Relaxed structures from a DFT study of an adlayer of C6H6 on Ru/Si-terminated CsCl-type RuSi(110)

They can include metastable forms and reference structures, such as a clean host or a free molecule. Learned potentials proposed many of the starting structures, and made any amorphous part.

A slab (C18H18Ru56Si56), relaxed in rev-vdW-DF2 with the first 56 atoms held:
148
Lattice="14.3579 0 0 -4.786 11.8446 0 0 0 25" pbc="T T F"
Si 3.59 0 6
Si 10.768 0 6
Ru 1.196 0.846 6
Ru 8.375 0.846 6
Si 5.982 1.692 6
Si 13.161 1.692 6
Ru 3.59 2.538 6
Ru 10.768 2.538 6
Si 1.196 3.384 6
Si 8.375 3.384 6
Ru -1.196 4.23 6
Ru 5.982 4.23 6
Si 3.59 5.076 6
Si 10.768 5.076 6
Ru 1.196 5.922 6
Ru 8.375 5.922 6
Si -1.196 6.768 6
Si 5.982 6.768 6
Ru 3.59 7.614 6
Ru 10.768 7.614 6
Si 1.197 8.46 6
Si 8.375 8.46 6
Ru -1.196 9.306 6
Ru 5.982 9.306 6
Si -3.59 10.152 6
Si 3.59 10.152 6
Ru 1.197 10.999 6
Ru 8.375 10.999 6
Si 0 0 8.072
Si 7.179 0 8.072
Ru 4.786 0.846 8.072
Ru 11.965 0.846 8.072
Si 2.393 1.692 8.072
Si 9.572 1.692 8.072
Ru 0 2.538 8.072
Ru 7.179 2.538 8.072
Si 4.786 3.384 8.072
Si 11.965 3.384 8.072
Ru 2.393 4.23 8.072
Ru 9.572 4.23 8.072
Si 0 5.076 8.072
Si 7.179 5.076 8.072
Ru -2.393 5.922 8.072
Ru 4.786 5.922 8.072
Si 2.393 6.768 8.072
Si 9.572 6.768 8.072
Ru 0 7.614 8.072
Ru 7.179 7.614 8.072
Si -2.393 8.46 8.072
Si 4.786 8.46 8.072
Ru 2.393 9.306 8.072
Ru 9.572 9.306 8.072
Si 0 10.152 8.072
Si 7.179 10.152 8.072
Ru -2.393 10.999 8.072
Ru 4.786 10.999 8.072
Ru 1.194 0.833 10.099
Ru 8.42 0.805 10.12
Ru 10.804 2.513 10.124
Ru 3.546 2.568 10.128
Ru -1.185 4.231 10.095
Ru 5.936 4.266 10.118
Ru 1.22 5.888 10.122
Ru 8.363 5.907 10.063
Ru 3.625 7.583 10.128
Ru 10.776 7.603 10.079
Ru -1.202 9.32 10.079
Ru 5.948 9.334 10.124
Ru 1.206 11.011 10.069
Ru 8.345 11.044 10.121
Si 5.982 1.683 10.161
Si 13.171 1.696 10.201
Si 1.188 3.382 10.201
Si 8.378 3.396 10.169
Si 10.767 5.089 10.178
Si -1.203 6.771 10.18
Si 5.989 6.764 10.212
Si 8.391 8.44 10.154
Si 1.182 8.479 10.158
Si -3.582 10.149 10.182
Si 3.585 10.156 10.206
Si -1.197 11.832 10.182
Si 10.768 0.007 10.256
Si 3.589 5.072 10.258
Ru 4.785 0.839 12.103
Ru 0.01 2.529 12.14
Ru 7.176 2.533 12.079
Ru 9.582 4.257 12.108
Ru 11.961 5.92 12.126
Si 2.335 6.834 12.149
Ru -0.017 7.637 12.106
Ru 7.229 7.608 12.109
Ru 2.359 9.315 12.108
Ru 9.572 9.292 12.098
Si 7.23 10.091 12.149
Ru -2.385 10.982 12.139
Si 7.159 0.008 12.244
Si 2.402 1.671 12.238
Si 9.54 1.748 12.201
Si 4.813 3.338 12.209
Si 11.965 3.407 12.242
Si 7.204 5.069 12.231
Si 4.794 8.457 12.225
Ru 11.941 0.85 12.3
Ru 2.402 4.256 12.301
Si -0.028 5.086 12.256
Ru 4.766 5.91 12.308
Si -2.412 8.444 12.286
Si -0.008 10.147 12.314
Ru 4.822 10.999 12.307
Si -4.772 11.83 12.252
Si 9.607 6.795 12.381
C 2.622 5.175 14.456
C 3.817 6.015 14.461
C 5.763 10.92 14.462
C 6.945 11.777 14.456
C 11.579 1.322 14.69
C 2.754 3.784 14.694
C 5.082 5.423 14.699
H 1.665 5.662 14.654
H 3.681 7.08 14.656
H 5.915 9.858 14.663
H 7.909 11.304 14.654
C 4.491 11.495 14.699
H 12.466 1.919 14.911
H 1.857 3.202 14.914
H 5.935 6.068 14.915
H 3.647 10.838 14.916
C 10.292 1.845 15.046
C 9.181 1.037 15.05
C 4.032 3.246 15.055
C 5.156 4.036 15.055
H 8.205 1.447 15.318
H 4.105 2.191 15.325
H 10.206 2.9 15.313
H 6.125 3.613 15.326
H -3.888 10.105 15.589
H 2.515 0.15 15.671
H -3.071 7.759 15.71
C -2.82 9.906 15.696
C -1.911 10.965 15.738
C -2.361 8.588 15.763
C -0.542 10.707 15.848
H -0.635 7.299 15.899
C -0.993 8.33 15.869
C -0.084 9.389 15.913
H 0.173 11.534 15.862
H 0.988 9.186 15.976

A slab (C18H18Ru56Si56), relaxed in rev-vdW-DF2 with the first 56 atoms held:
148
Lattice="14.3579 0 0 -4.786 11.8446 0 0 0 25" pbc="T T F"
Si 3.59 0 6
Si 10.768 0 6
Ru 1.196 0.846 6
Ru 8.375 0.846 6
Si 5.982 1.692 6
Si 13.161 1.692 6
Ru 3.59 2.538 6
Ru 10.768 2.538 6
Si 1.196 3.384 6
Si 8.375 3.384 6
Ru -1.196 4.23 6
Ru 5.982 4.23 6
Si 3.59 5.076 6
Si 10.768 5.076 6
Ru 1.196 5.922 6
Ru 8.375 5.922 6
Si -1.196 6.768 6
Si 5.982 6.768 6
Ru 3.59 7.614 6
Ru 10.768 7.614 6
Si 1.197 8.46 6
Si 8.375 8.46 6
Ru -1.196 9.306 6
Ru 5.982 9.306 6
Si -3.59 10.152 6
Si 3.59 10.152 6
Ru 1.197 10.999 6
Ru 8.375 10.999 6
Si 0 0 8.072
Si 7.179 0 8.072
Ru 4.786 0.846 8.072
Ru 11.965 0.846 8.072
Si 2.393 1.692 8.072
Si 9.572 1.692 8.072
Ru 0 2.538 8.072
Ru 7.179 2.538 8.072
Si 4.786 3.384 8.072
Si 11.965 3.384 8.072
Ru 2.393 4.23 8.072
Ru 9.572 4.23 8.072
Si 0 5.076 8.072
Si 7.179 5.076 8.072
Ru -2.393 5.922 8.072
Ru 4.786 5.922 8.072
Si 2.393 6.768 8.072
Si 9.572 6.768 8.072
Ru 0 7.614 8.072
Ru 7.179 7.614 8.072
Si -2.393 8.46 8.072
Si 4.786 8.46 8.072
Ru 2.393 9.306 8.072
Ru 9.572 9.306 8.072
Si 0 10.152 8.072
Si 7.179 10.152 8.072
Ru -2.393 10.999 8.072
Ru 4.786 10.999 8.072
Ru 1.192 0.843 10.099
Ru 8.42 0.805 10.121
Ru 10.804 2.51 10.126
Ru 3.548 2.562 10.124
Ru -1.194 4.236 10.091
Ru 5.94 4.269 10.116
Ru 1.228 5.883 10.122
Ru 8.359 5.909 10.068
Ru 3.622 7.583 10.127
Ru 10.774 7.6 10.081
Ru -1.203 9.321 10.08
Ru 5.949 9.34 10.124
Ru 1.205 11.012 10.068
Ru 8.349 11.042 10.121
Si 5.984 1.677 10.161
Si 13.17 1.697 10.199
Si 1.189 3.38 10.199
Si 8.377 3.395 10.168
Si 10.766 5.089 10.181
Si -1.204 6.77 10.175
Si 5.99 6.762 10.211
Si 8.392 8.441 10.157
Si 1.186 8.474 10.159
Si -3.581 10.15 10.181
Si 3.585 10.155 10.202
Si -1.196 11.832 10.184
Si 10.77 0.006 10.258
Si 3.584 5.083 10.255
Ru 4.786 0.827 12.112
Ru -0.003 2.545 12.138
Ru 7.18 2.532 12.083
Si 4.83 3.313 12.138
Ru 9.578 4.253 12.107
Ru -2.391 5.926 12.13
Ru -0.012 7.623 12.094
Ru 7.222 7.613 12.109
Ru 2.361 9.313 12.103
Ru 9.584 9.291 12.102
Si 7.238 10.091 12.149
Ru -2.394 10.992 12.134
Si 7.16 0.002 12.244
Si 2.389 1.667 12.249
Si 9.544 1.742 12.202
Si 11.964 3.408 12.238
Si -0.013 5.094 12.244
Si 7.208 5.074 12.25
Si 2.348 6.81 12.213
Si 4.784 8.457 12.212
Ru 11.948 0.84 12.302
Ru 2.416 4.239 12.3
Ru 4.763 5.916 12.304
Si -2.397 8.449 12.294
Si -0.016 10.131 12.316
Ru 4.821 11.001 12.311
Si -4.77 11.831 12.256
Si 9.606 6.79 12.358
C 3.368 4.141 14.448
C 4.557 4.989 14.453
C 5.759 10.921 14.461
C 6.946 11.772 14.455
H 3.511 3.075 14.632
H 5.519 4.508 14.644
C 11.587 1.317 14.688
C 2.101 4.723 14.697
C 4.417 6.375 14.705
H 5.906 9.859 14.666
H 7.906 11.292 14.659
C 4.489 11.503 14.695
H 12.477 1.909 14.91
H 1.253 4.071 14.914
H 5.312 6.96 14.925
H 3.642 10.85 14.913
C 9.186 1.046 15.044
C 10.302 1.847 15.041
C 2.016 6.106 15.064
C 3.135 6.904 15.067
H 8.213 1.466 15.304
H 10.22 2.903 15.304
H 1.044 6.521 15.338
H 3.056 7.956 15.348
H -1.822 8.93 15.528
H -3.382 10.865 15.561
C -1.435 9.94 15.678
C -2.31 11.028 15.693
H 0.621 9.294 15.807
C -0.063 10.145 15.834
C 2.973 0.477 15.873
H 2.285 1.326 15.887
C 4.346 0.682 16.024
C 0.434 11.438 16.003
H 1.508 11.601 16.12
H 4.739 1.692 16.163

A slab (C18H18Ru56Si56), relaxed in rev-vdW-DF2 with the first 56 atoms held:
148
Lattice="14.3579 0 0 -4.786 11.8446 0 0 0 25" pbc="T T F"
Si 3.59 0 6
Si 10.768 0 6
Ru 1.196 0.846 6
Ru 8.375 0.846 6
Si 5.982 1.692 6
Si 13.161 1.692 6
Ru 3.59 2.538 6
Ru 10.768 2.538 6
Si 1.196 3.384 6
Si 8.375 3.384 6
Ru -1.196 4.23 6
Ru 5.982 4.23 6
Si 3.59 5.076 6
Si 10.768 5.076 6
Ru 1.196 5.922 6
Ru 8.375 5.922 6
Si -1.196 6.768 6
Si 5.982 6.768 6
Ru 3.59 7.614 6
Ru 10.768 7.614 6
Si 1.197 8.46 6
Si 8.375 8.46 6
Ru -1.196 9.306 6
Ru 5.982 9.306 6
Si -3.59 10.152 6
Si 3.59 10.152 6
Ru 1.197 10.999 6
Ru 8.375 10.999 6
Si 0 0 8.072
Si 7.179 0 8.072
Ru 4.786 0.846 8.072
Ru 11.965 0.846 8.072
Si 2.393 1.692 8.072
Si 9.572 1.692 8.072
Ru 0 2.538 8.072
Ru 7.179 2.538 8.072
Si 4.786 3.384 8.072
Si 11.965 3.384 8.072
Ru 2.393 4.23 8.072
Ru 9.572 4.23 8.072
Si 0 5.076 8.072
Si 7.179 5.076 8.072
Ru -2.393 5.922 8.072
Ru 4.786 5.922 8.072
Si 2.393 6.768 8.072
Si 9.572 6.768 8.072
Ru 0 7.614 8.072
Ru 7.179 7.614 8.072
Si -2.393 8.46 8.072
Si 4.786 8.46 8.072
Ru 2.393 9.306 8.072
Ru 9.572 9.306 8.072
Si 0 10.152 8.072
Si 7.179 10.152 8.072
Ru -2.393 10.999 8.072
Ru 4.786 10.999 8.072
Ru 1.231 0.815 10.128
Ru 8.381 0.835 10.08
Ru 3.555 2.565 10.125
Ru 10.763 2.551 10.079
Ru -1.187 4.243 10.068
Ru 5.952 4.274 10.122
Ru 1.242 5.881 10.12
Ru 8.37 5.913 10.096
Ru 3.625 7.589 10.125
Ru 10.728 7.643 10.126
Ru -1.243 9.344 10.118
Ru 5.993 9.308 10.095
Ru 1.184 10.984 10.064
Ru 8.4 10.962 10.122
Si 10.763 0.004 10.18
Si 5.999 1.672 10.157
Si 13.147 1.711 10.157
Si 1.192 3.387 10.206
Si 8.382 3.38 10.18
Si 10.768 5.065 10.179
Si -1.197 6.76 10.161
Si 5.992 6.772 10.201
Si 1.199 8.473 10.168
Si 8.367 8.457 10.199
Si 3.589 10.166 10.179
Si -1.19 11.841 10.211
Si 3.59 5.083 10.257
Si -3.59 10.148 10.257
Si 14.301 0.064 12.148
Ru 4.835 0.838 12.11
Ru 11.951 0.866 12.104
Ru -0.035 2.549 12.109
Ru 7.185 2.527 12.103
Si 4.84 3.322 12.148
Ru 9.576 4.218 12.13
Ru 11.964 5.912 12.103
Ru -0.002 7.611 12.078
Ru 7.186 7.608 12.139
Ru 2.403 9.333 12.108
Ru 4.786 11 12.128
Si 2.399 1.689 12.225
Si -0.019 5.085 12.24
Si 9.58 6.745 12.238
Si 2.362 6.824 12.201
Si -2.364 8.413 12.207
Si 4.786 8.485 12.242
Si 0.024 10.144 12.233
Si 9.56 1.681 12.294
Si 11.948 3.374 12.317
Ru 2.429 4.23 12.307
Si 7.195 5.063 12.258
Ru 4.764 5.924 12.301
Ru 9.584 9.324 12.299
Si 7.154 10.162 12.255
Ru -2.417 10.989 12.309
Si 7.216 0.027 12.372
C 3.365 4.151 14.461
C 4.551 5.003 14.456
C 9.798 10.236 14.454
C -3.371 11.085 14.461
H 8.837 10.715 14.648
H 1.27 0.305 14.656
H 3.513 3.088 14.665
H 5.512 4.526 14.655
C 2.094 4.731 14.696
C 4.404 6.393 14.688
C 9.94 8.847 14.694
C -2.103 10.502 14.7
H 1.247 4.078 14.912
H 5.294 6.985 14.911
H 9.047 8.257 14.912
H -1.254 11.153 14.918
C 2.005 6.118 15.047
C 3.119 6.921 15.043
C -3.136 8.317 15.054
C -2.018 9.116 15.056
H 1.031 6.534 15.313
H 11.302 7.262 15.325
H 3.037 7.976 15.309
H -1.046 8.7 15.326
H 8.913 2.722 15.644
H 10.274 4.801 15.652
C 9.996 2.664 15.777
C 10.762 3.832 15.78
H 10.021 0.507 15.887
C 10.618 1.422 15.912
C 12.149 3.759 15.922
H -1.609 4.672 15.906
C 12.005 1.349 16.06
C 12.77 2.517 16.066
H 12.491 0.377 16.168
H -0.502 2.456 16.173

A slab (C24H24Ru56Si56), relaxed in rev-vdW-DF2 with the first 56 atoms held:
160
Lattice="14.3579 0 0 -4.786 11.8446 0 0 0 25" pbc="T T F"
Si 3.59 0 6
Si 10.768 0 6
Ru 1.196 0.846 6
Ru 8.375 0.846 6
Si 5.982 1.692 6
Si 13.161 1.692 6
Ru 3.59 2.538 6
Ru 10.768 2.538 6
Si 1.196 3.384 6
Si 8.375 3.384 6
Ru -1.196 4.23 6
Ru 5.982 4.23 6
Si 3.59 5.076 6
Si 10.768 5.076 6
Ru 1.196 5.922 6
Ru 8.375 5.922 6
Si -1.196 6.768 6
Si 5.982 6.768 6
Ru 3.59 7.614 6
Ru 10.768 7.614 6
Si 1.197 8.46 6
Si 8.375 8.46 6
Ru -1.196 9.306 6
Ru 5.982 9.306 6
Si -3.59 10.152 6
Si 3.59 10.152 6
Ru 1.197 10.999 6
Ru 8.375 10.999 6
Si 0 0 8.072
Si 7.179 0 8.072
Ru 4.786 0.846 8.072
Ru 11.965 0.846 8.072
Si 2.393 1.692 8.072
Si 9.572 1.692 8.072
Ru 0 2.538 8.072
Ru 7.179 2.538 8.072
Si 4.786 3.384 8.072
Si 11.965 3.384 8.072
Ru 2.393 4.23 8.072
Ru 9.572 4.23 8.072
Si 0 5.076 8.072
Si 7.179 5.076 8.072
Ru -2.393 5.922 8.072
Ru 4.786 5.922 8.072
Si 2.393 6.768 8.072
Si 9.572 6.768 8.072
Ru 0 7.614 8.072
Ru 7.179 7.614 8.072
Si -2.393 8.46 8.072
Si 4.786 8.46 8.072
Ru 2.393 9.306 8.072
Ru 9.572 9.306 8.072
Si 0 10.152 8.072
Si 7.179 10.152 8.072
Ru -2.393 10.999 8.072
Ru 4.786 10.999 8.072
Ru 1.202 0.83 10.079
Ru 8.409 0.807 10.128
Ru 3.585 2.554 10.079
Ru 10.735 2.577 10.126
Ru 5.997 4.241 10.071
Ru -1.225 4.27 10.123
Ru 1.196 5.921 10.094
Ru 8.415 5.882 10.116
Ru 3.55 7.641 10.125
Ru 10.808 7.587 10.126
Ru -1.196 9.309 10.095
Ru 5.943 9.346 10.116
Ru 1.225 10.958 10.122
Ru 8.361 10.987 10.072
Si 3.58 0.002 10.175
Si 5.972 1.704 10.16
Si 13.171 1.679 10.161
Si 1.204 3.382 10.175
Si 8.37 3.389 10.206
Si 3.592 5.064 10.181
Si -1.189 6.773 10.199
Si 5.986 6.753 10.164
Si 1.188 8.455 10.199
Si 8.374 8.476 10.164
Si -3.591 10.165 10.183
Si 5.988 11.838 10.207
Si 10.775 5.07 10.256
Si 3.581 10.157 10.256
Ru 4.77 0.858 12.096
Ru 11.991 0.85 12.105
Ru 0.016 2.526 12.097
Ru 7.15 2.533 12.106
Ru 2.387 4.224 12.128
Ru 4.785 5.901 12.109
Si 9.53 6.837 12.134
Ru -0.002 7.614 12.138
Ru 7.181 7.615 12.089
Si 4.83 8.391 12.133
Ru 9.573 9.328 12.112
Ru -2.389 11.005 12.13
Si 7.131 0.037 12.218
Si 9.572 1.691 12.204
Si 12.013 3.345 12.217
Si 0.012 5.055 12.248
Si 2.382 6.741 12.246
Si -0.013 10.173 12.244
Si 0.02 0.022 12.321
Si 2.394 1.693 12.303
Si 4.765 3.363 12.32
Ru 9.592 4.247 12.308
Si 7.149 5.071 12.261
Ru 11.949 5.91 12.302
Si -2.385 8.488 12.253
Ru 2.406 9.316 12.3
Si 7.209 10.158 12.26
Ru 4.764 10.977 12.311
C 9.795 5.176 14.448
C 10.982 6.029 14.441
C 3.357 9.187 14.442
C 4.558 10.022 14.445
H 8.832 5.655 14.634
H 10.833 7.095 14.619
H 3.489 8.12 14.627
H 5.513 9.526 14.632
C 9.943 3.792 14.711
C -2.106 5.454 14.696
C 2.097 9.784 14.696
C 4.435 11.409 14.704
H 10.123 0.138 14.924
H 9.049 3.203 14.926
H -1.263 6.113 14.912
H 1.243 9.139 14.913
C 7.947 0.103 15.08
C 11.225 3.274 15.085
C 12.341 4.076 15.078
C 2.032 11.165 15.075
H 7.88 1.153 15.371
H 11.31 2.225 15.378
H -1.045 3.667 15.361
H 1.069 11.594 15.357
H 2.031 1.047 15.61
H 2.426 3.629 15.631
C 1.559 0.071 15.743
H 13.911 0.868 15.676
H 4.418 2.133 15.698
C 4.538 3.21 15.833
C 3.422 4.048 15.794
H -1.351 10.847 15.818
C -4.619 11.815 15.78
C 3.58 5.428 15.944
H 2.705 6.081 15.907
H 8.045 10.483 15.929
C 9.134 10.565 15.92
C -2.44 10.769 15.856
H 6.684 3.097 16.05
C 5.811 3.753 16.021
C 9.921 9.418 16.037
C -3.045 9.52 16.012
C 4.853 5.969 16.126
H 9.443 8.441 16.148
H -2.426 8.625 16.108
C 5.97 5.131 16.166
H 4.981 7.048 16.241
H 6.965 5.556 16.313

A slab (C24H24Ru56Si56), relaxed in rev-vdW-DF2 with the first 56 atoms held:
160
Lattice="14.3579 0 0 -4.786 11.8446 0 0 0 25" pbc="T T F"
Si 3.59 0 6
Si 10.768 0 6
Ru 1.196 0.846 6
Ru 8.375 0.846 6
Si 5.982 1.692 6
Si 13.161 1.692 6
Ru 3.59 2.538 6
Ru 10.768 2.538 6
Si 1.196 3.384 6
Si 8.375 3.384 6
Ru -1.196 4.23 6
Ru 5.982 4.23 6
Si 3.59 5.076 6
Si 10.768 5.076 6
Ru 1.196 5.922 6
Ru 8.375 5.922 6
Si -1.196 6.768 6
Si 5.982 6.768 6
Ru 3.59 7.614 6
Ru 10.768 7.614 6
Si 1.197 8.46 6
Si 8.375 8.46 6
Ru -1.196 9.306 6
Ru 5.982 9.306 6
Si -3.59 10.152 6
Si 3.59 10.152 6
Ru 1.197 10.999 6
Ru 8.375 10.999 6
Si 0 0 8.072
Si 7.179 0 8.072
Ru 4.786 0.846 8.072
Ru 11.965 0.846 8.072
Si 2.393 1.692 8.072
Si 9.572 1.692 8.072
Ru 0 2.538 8.072
Ru 7.179 2.538 8.072
Si 4.786 3.384 8.072
Si 11.965 3.384 8.072
Ru 2.393 4.23 8.072
Ru 9.572 4.23 8.072
Si 0 5.076 8.072
Si 7.179 5.076 8.072
Ru -2.393 5.922 8.072
Ru 4.786 5.922 8.072
Si 2.393 6.768 8.072
Si 9.572 6.768 8.072
Ru 0 7.614 8.072
Ru 7.179 7.614 8.072
Si -2.393 8.46 8.072
Si 4.786 8.46 8.072
Ru 2.393 9.306 8.072
Ru 9.572 9.306 8.072
Si 0 10.152 8.072
Si 7.179 10.152 8.072
Ru -2.393 10.999 8.072
Ru 4.786 10.999 8.072
Ru 1.201 0.83 10.078
Ru 8.408 0.808 10.127
Ru 3.584 2.553 10.079
Ru 10.735 2.577 10.126
Ru 5.997 4.242 10.07
Ru -1.224 4.269 10.121
Ru 1.194 5.923 10.093
Ru 8.415 5.883 10.116
Ru 3.551 7.641 10.126
Ru 10.808 7.587 10.127
Ru -1.197 9.311 10.095
Ru 5.943 9.347 10.117
Ru 1.225 10.957 10.122
Ru 8.362 10.986 10.073
Si 3.58 0.003 10.176
Si 5.972 1.706 10.16
Si 13.172 1.68 10.161
Si 1.204 3.383 10.172
Si 8.369 3.39 10.206
Si 3.592 5.065 10.18
Si -1.188 6.774 10.199
Si 5.986 6.753 10.164
Si 1.19 8.456 10.198
Si 8.373 8.476 10.164
Si -3.591 10.165 10.183
Si 5.987 11.839 10.205
Si 10.776 5.071 10.256
Si 3.582 10.158 10.257
Ru 4.774 0.857 12.096
Ru 11.99 0.85 12.104
Ru 0.019 2.527 12.095
Ru 7.149 2.535 12.105
Ru 2.386 4.226 12.125
Ru 4.786 5.898 12.109
Si 9.528 6.835 12.136
Ru 0 7.62 12.137
Ru 7.18 7.616 12.091
Si 4.828 8.39 12.137
Ru 9.573 9.326 12.113
Ru -2.391 11.008 12.132
Si 7.133 0.038 12.219
Si 9.57 1.694 12.203
Si 12.014 3.344 12.215
Si 0.015 5.058 12.245
Si -2.383 8.488 12.247
Si -0.011 10.173 12.243
Si 0.017 0.021 12.312
Si 2.401 1.701 12.303
Si 4.758 3.356 12.325
Ru 9.596 4.25 12.308
Si 7.154 5.071 12.261
Ru 11.955 5.909 12.3
Si 2.385 6.741 12.254
Ru 2.413 9.313 12.302
Si 7.207 10.157 12.261
Ru 4.764 10.983 12.31
C 9.809 5.177 14.45
C 10.994 6.032 14.443
C 3.353 9.204 14.452
C 4.553 10.038 14.45
H 8.845 5.653 14.641
H 10.846 7.098 14.624
H 5.509 9.544 14.641
C 9.956 3.792 14.707
C -2.093 5.456 14.694
H 3.482 8.139 14.655
C 2.093 9.805 14.698
C 4.43 11.428 14.697
H 10.119 0.158 14.915
H 9.061 3.207 14.926
H -1.249 6.114 14.911
H 1.239 9.161 14.92
C 7.941 0.129 15.06
C 11.239 3.273 15.077
C 12.355 4.076 15.071
C 2.027 11.19 15.061
H 4.624 5.9 15.19
H 7.866 1.183 15.335
H 1.063 11.626 15.333
H 11.325 2.224 15.366
H -1.03 3.668 15.352
H 3.225 3.863 15.411
H 1.721 1.329 15.575
H -1.505 11.234 15.626
C 1.331 0.315 15.698
C 5.022 5.02 15.702
C -2.58 11.072 15.724
C 14.312 0.107 15.8
H 13.628 0.959 15.761
C 4.237 3.873 15.824
H -2.395 8.926 15.88
C -3.083 9.776 15.86
C 9.023 10.655 15.922
H 9.5 8.554 16.05
C 9.898 9.567 15.954
H 7.945 10.489 15.985
H 6.933 5.937 16.106
C 6.324 5.035 16.205
H 4.14 1.84 16.55
C 4.755 2.738 16.45
C 6.843 3.9 16.832
C 6.057 2.751 16.955
H 7.858 3.913 17.234
H 6.458 1.865 17.452

A slab (C24H24Ru56Si56), relaxed in rev-vdW-DF2 with the first 56 atoms held:
160
Lattice="14.3579 0 0 -4.786 11.8446 0 0 0 25" pbc="T T F"
Si 3.59 0 6
Si 10.768 0 6
Ru 1.196 0.846 6
Ru 8.375 0.846 6
Si 5.982 1.692 6
Si 13.161 1.692 6
Ru 3.59 2.538 6
Ru 10.768 2.538 6
Si 1.196 3.384 6
Si 8.375 3.384 6
Ru -1.196 4.23 6
Ru 5.982 4.23 6
Si 3.59 5.076 6
Si 10.768 5.076 6
Ru 1.196 5.922 6
Ru 8.375 5.922 6
Si -1.196 6.768 6
Si 5.982 6.768 6
Ru 3.59 7.614 6
Ru 10.768 7.614 6
Si 1.197 8.46 6
Si 8.375 8.46 6
Ru -1.196 9.306 6
Ru 5.982 9.306 6
Si -3.59 10.152 6
Si 3.59 10.152 6
Ru 1.197 10.999 6
Ru 8.375 10.999 6
Si 0 0 8.072
Si 7.179 0 8.072
Ru 4.786 0.846 8.072
Ru 11.965 0.846 8.072
Si 2.393 1.692 8.072
Si 9.572 1.692 8.072
Ru 0 2.538 8.072
Ru 7.179 2.538 8.072
Si 4.786 3.384 8.072
Si 11.965 3.384 8.072
Ru 2.393 4.23 8.072
Ru 9.572 4.23 8.072
Si 0 5.076 8.072
Si 7.179 5.076 8.072
Ru -2.393 5.922 8.072
Ru 4.786 5.922 8.072
Si 2.393 6.768 8.072
Si 9.572 6.768 8.072
Ru 0 7.614 8.072
Ru 7.179 7.614 8.072
Si -2.393 8.46 8.072
Si 4.786 8.46 8.072
Ru 2.393 9.306 8.072
Ru 9.572 9.306 8.072
Si 0 10.152 8.072
Si 7.179 10.152 8.072
Ru -2.393 10.999 8.072
Ru 4.786 10.999 8.072
Ru 1.219 0.792 10.125
Ru 8.399 0.79 10.127
Ru 3.565 2.54 10.077
Ru 10.744 2.54 10.076
Ru -1.196 4.231 10.063
Ru 5.982 4.229 10.063
Ru 1.224 5.924 10.08
Ru 8.403 5.925 10.079
Ru 3.563 7.666 10.123
Ru 10.744 7.665 10.123
Ru -1.213 9.353 10.125
Ru 5.965 9.353 10.125
Ru 1.212 10.959 10.129
Ru 8.392 10.956 10.129
Si 3.59 0.006 10.206
Si 10.769 0.004 10.206
Si 5.972 1.707 10.162
Si 13.151 1.707 10.161
Si 1.194 3.399 10.178
Si 8.374 3.401 10.179
Si 3.592 5.061 10.182
Si 10.772 5.061 10.182
Si -1.184 6.746 10.157
Si 5.998 6.748 10.155
Si 1.198 8.454 10.214
Si 8.378 8.453 10.215
Si -3.595 10.157 10.261
Si 3.583 10.157 10.263
Ru 4.789 0.893 12.108
Ru 11.967 0.89 12.105
Ru 0.001 2.548 12.095
Ru 7.183 2.549 12.096
Ru 2.389 4.227 12.131
Ru 9.569 4.23 12.132
Ru -2.386 5.907 12.099
Ru 4.799 5.913 12.095
Ru -0.015 7.565 12.111
Ru 7.165 7.566 12.111
Si -2.352 8.385 12.15
Si -0.024 0.057 12.215
Si 7.157 0.058 12.216
Si 2.392 1.712 12.239
Si 9.573 1.711 12.23
Si 2.388 6.743 12.237
Si 9.563 6.741 12.245
Si 4.827 8.387 12.152
Si 0.001 10.153 12.213
Si 7.184 10.154 12.216
Si 4.809 3.402 12.313
Si 11.989 3.401 12.329
Ru 2.399 9.331 12.313
Ru 9.586 9.329 12.312
Ru -2.405 10.972 12.312
Ru 4.773 10.962 12.318
Si -0.023 5.05 12.354
Si 7.162 5.053 12.362
C 3.335 9.207 14.461
C 10.543 9.222 14.457
C 4.531 10.046 14.467
C -2.629 10.074 14.463
H 10.689 8.156 14.639
H 3.468 8.142 14.662
H -1.669 9.594 14.664
H 5.484 9.556 14.672
C 2.071 9.803 14.697
C 9.272 9.798 14.706
C 4.4 11.437 14.704
C -2.776 11.463 14.697
H 2.895 0.221 14.912
H 10.084 0.173 14.922
H 8.431 9.137 14.924
H 1.221 9.154 14.916
C 0.724 0.143 15.055
C 7.906 0.134 15.057
C 1.996 11.189 15.055
C 9.183 11.182 15.067
H 4.77 5.388 15.178
H 0.644 1.2 15.316
H 7.83 1.192 15.321
H 1.027 11.619 15.317
H 8.211 11.596 15.344
H 2.304 5.297 15.501
H 10.094 2.387 15.639
H 12.57 2.654 15.672
C 4.316 4.526 15.672
C 10.535 3.378 15.761
C 11.923 3.528 15.784
H 8.621 4.379 15.847
C 2.931 4.472 15.85
H 6.196 3.499 15.933
C 9.706 4.496 15.879
C -1.874 4.799 15.917
H -0.789 4.923 15.908
C 10.268 5.765 16.033
C 11.656 5.916 16.047
C 5.116 3.462 16.092
H 9.617 6.636 16.136
H -2.258 6.909 16.157
C 2.349 3.361 16.462
H 1.267 3.323 16.608
C 4.534 2.35 16.703
C 3.15 2.3 16.891
H 5.161 1.523 17.044
H 2.695 1.434 17.376
